Relaxed surfaces of Sc5P4Se (I4/m)

Miller indices refer to the conventional cell with roughly a = 8.4 Å, c = 5.3 Å. A slab's termination, or an adsorbate's site, needn't be the most stable one. Unless it was free, the lattice is the bulk crystal's, which may come from another functional.

A (001) slab (12 P, 15 Sc and 3 Se atoms), relaxed in RPBE:
30
Lattice="8.5286 0 0 0 8.5286 0 0 0 20.286" pbc="T T F"
Se 0 0 7.25
P 3.395 1.717 7.379
P 6.812 3.395 7.379
P 1.717 5.134 7.379
P 5.134 6.812 7.379
Sc 4.264 4.264 7.504
Sc 5.879 0.885 7.585
Sc 0.885 2.649 7.585
Sc 7.643 5.879 7.585
Sc 2.649 7.643 7.585
Sc 0 0 10.143
P 5.989 0.875 10.143
Sc 3.382 1.627 10.143
P 0.875 2.539 10.143
Sc 6.902 3.382 10.143
Se 4.264 4.264 10.143
Sc 1.627 5.146 10.143
P 7.654 5.989 10.143
Sc 5.146 6.902 10.143
P 2.539 7.654 10.143
Sc 5.879 0.885 12.701
Sc 0.885 2.649 12.701
Sc 7.643 5.879 12.701
Sc 2.649 7.643 12.701
Sc 4.264 4.264 12.782
P 3.395 1.717 12.907
P 6.812 3.395 12.907
P 1.717 5.134 12.907
P 5.134 6.812 12.907
Se 0 0 13.036

A (001) slab with N added as an adsorbate (1 N, 12 P, 15 Sc and 3 Se atoms), relaxed in RPBE with the first 20 atoms held:
31
Lattice="8.5286 0 0 0 8.5286 0 0 0 20.286" pbc="T T F"
Se 0 0 6
P 3.395 1.717 6.129
P 6.812 3.395 6.129
P 1.717 5.134 6.129
P 5.134 6.812 6.129
Sc 5.879 0.885 6.335
Sc 0.885 2.649 6.335
Sc 4.264 4.264 6.254
Sc 7.643 5.879 6.335
Sc 2.649 7.643 6.335
Sc 0 0 8.893
P 5.989 0.875 8.893
Sc 3.382 1.627 8.893
P 0.875 2.539 8.893
Sc 6.902 3.382 8.893
Se 4.264 4.264 8.893
Sc 1.627 5.146 8.893
P 7.654 5.989 8.893
Sc 5.146 6.902 8.893
P 2.539 7.654 8.893
Sc 5.868 0.85 11.457
P 6.7 3.301 11.528
Sc 4.331 4.246 11.52
Sc 2.688 7.751 11.46
Sc 0.831 2.761 11.592
Sc 7.709 5.78 11.569
P 5.133 6.808 11.631
P 3.39 1.748 11.667
P 1.879 5.248 11.667
Se 8.524 8.523 11.79
N 0.562 4.574 12.552

A (001) slab (16 P, 20 Sc and 4 Se atoms), relaxed in r2SCAN:
40
Lattice="8.4522 0 0 0 8.4522 0 0 0 22.9089" pbc="T T F"
Se 4.226 4.226 7.25
P 5.927 0.862 7.384
P 0.862 2.525 7.384
P 7.591 5.927 7.384
P 2.525 7.591 7.384
Sc 0 0 7.519
Sc 3.349 1.603 7.598
Sc 6.849 3.349 7.598
Sc 1.603 5.103 7.598
Sc 5.103 6.849 7.598
Se 0 0 10.144
Sc 5.842 0.873 10.109
P 3.361 1.705 10.145
Sc 0.873 2.61 10.109
P 6.747 3.361 10.145
Sc 4.226 4.226 10.06
P 1.705 5.091 10.145
Sc 7.579 5.842 10.109
P 5.091 6.747 10.145
Sc 2.61 7.579 10.109
Sc 0 0 12.849
P 5.931 0.865 12.764
Sc 3.353 1.616 12.799
P 0.865 2.521 12.764
Sc 6.836 3.353 12.799
Se 4.226 4.226 12.765
Sc 1.616 5.099 12.799
P 7.587 5.931 12.764
Sc 5.099 6.836 12.799
P 2.521 7.587 12.764
Sc 5.829 0.877 15.31
Sc 0.877 2.623 15.31
Sc 7.576 5.829 15.31
Sc 2.623 7.576 15.31
Sc 4.226 4.226 15.389
P 3.365 1.701 15.525
P 6.751 3.365 15.525
P 1.701 5.088 15.525
P 5.088 6.751 15.525
Se 0 0 15.659

A (001) slab with Se2 beyond the crystal's formula (32 P, 40 Sc and 10 Se atoms), relaxed in r2SCAN:
82
Lattice="8.4522 0 0 0 16.9044 0 0 0 28.2481" pbc="T T F"
Se 1.556 15.532 8.188
Se 4.218 4.261 9.923
Se 4.189 12.679 9.913
P 5.928 0.866 10.03
P 0.859 2.528 10.034
P 7.564 5.928 10.075
P 2.491 7.588 10.068
P 5.888 9.304 10.065
P 0.82 10.967 10.053
P 7.513 14.318 10.137
P 2.634 16.111 10.094
Sc 8.439 16.87 10.06
Sc 8.418 8.446 10.205
Sc 1.536 13.543 10.162
Sc 3.382 1.707 10.268
Sc 6.847 3.349 10.254
Sc 1.575 5.108 10.278
Sc 5.073 6.852 10.285
Sc 3.312 10.047 10.271
Sc 6.794 11.777 10.285
Sc 5.156 15.276 10.281
Sc 4.175 12.666 12.723
Sc 5.814 0.863 12.757
P 3.331 1.692 12.804
Sc 0.849 2.603 12.764
P 6.721 3.353 12.802
Sc 4.198 4.219 12.756
P 1.678 5.086 12.829
Sc 7.549 5.834 12.804
P 5.059 6.737 12.829
Sc 2.573 7.573 12.797
Se 8.413 8.443 12.831
Sc 5.799 9.315 12.795
P 3.317 10.148 12.82
Sc 0.83 11.054 12.778
P 6.699 11.795 12.828
P 1.662 13.53 12.775
Sc 7.535 14.28 12.783
P 5.038 15.191 12.814
Sc 2.542 16.001 12.793
Se 8.42 16.898 12.755
P 5.9 0.848 15.402
P 0.845 2.506 15.414
P 5.883 9.306 15.448
P 0.817 10.968 15.434
Se 4.177 12.674 15.427
Sc 1.57 13.546 15.447
P 7.545 14.379 15.428
P 2.482 16.033 15.424
Sc 3.329 1.611 15.458
Sc 6.809 3.335 15.455
Se 4.193 4.216 15.484
Sc 1.582 5.09 15.491
P 7.553 5.919 15.48
Sc 5.08 6.797 15.461
P 2.482 7.576 15.454
Sc 8.402 8.442 15.538
Sc 3.303 10.06 15.478
Sc 6.79 11.802 15.469
Sc 5.059 15.283 15.456
Sc 8.419 16.894 15.478
Sc 5.805 0.847 17.949
Sc 0.863 2.601 17.963
Sc 2.46 7.626 17.99
Sc 5.776 9.441 17.982
Sc 0.819 11.092 17.981
Sc 7.536 14.302 17.974
Sc 2.587 16.028 17.969
P 6.76 3.269 18.097
Sc 7.527 5.759 18.093
Sc 4.166 12.698 18.051
P 3.346 1.692 18.192
Sc 4.228 4.209 18.181
P 1.66 5.086 18.218
P 4.964 6.892 18.16
P 3.291 10.18 18.201
P 6.705 11.859 18.201
P 1.654 13.551 18.179
P 5.047 15.2 18.184
Se 8.427 16.898 18.301
Se 8.348 8.47 18.358
Se 5.545 5.792 20.054

A (001) slab with Se2 beyond the crystal's formula (16 P, 20 Sc and 6 Se atoms), relaxed in r2SCAN:
42
Lattice="8.4522 0 0 0 8.4522 0 0 0 28.2481" pbc="T T F"
Se 1.298 1.505 8.198
Se 4.118 4.163 9.914
P 5.861 0.796 10.033
P 0.723 2.577 10.107
P 7.523 5.87 10.061
Sc 8.42 8.386 10.079
Sc 3.284 1.489 10.167
P 2.509 7.468 10.155
Sc 6.678 3.321 10.263
Sc 1.55 5.108 10.306
Sc 5.051 6.768 10.276
Sc 4.167 4.127 12.749
Sc 5.782 0.785 12.759
P 3.308 1.613 12.782
Sc 0.839 2.488 12.805
P 6.695 3.268 12.799
P 1.649 4.988 12.841
Sc 7.528 5.752 12.792
P 5.043 6.652 12.82
Sc 2.557 7.488 12.8
Se 8.393 8.362 12.777
P 5.875 0.762 15.407
P 0.817 2.426 15.428
Sc 6.784 3.262 15.448
Sc 5.065 6.714 15.443
P 2.469 7.494 15.45
Sc 3.302 1.526 15.456
Se 4.167 4.136 15.471
Sc 1.556 5.011 15.489
P 7.534 5.84 15.466
Sc 8.393 8.353 15.499
Sc 5.776 0.882 17.942
Sc 0.825 2.542 17.972
Sc 2.452 7.547 17.986
P 6.735 3.242 18.094
Sc 7.51 5.715 18.081
P 4.949 6.803 18.141
P 3.297 1.643 18.187
Sc 4.193 4.16 18.169
P 1.635 5.022 18.216
Se 8.344 8.389 18.334
Se 5.524 5.732 20.05
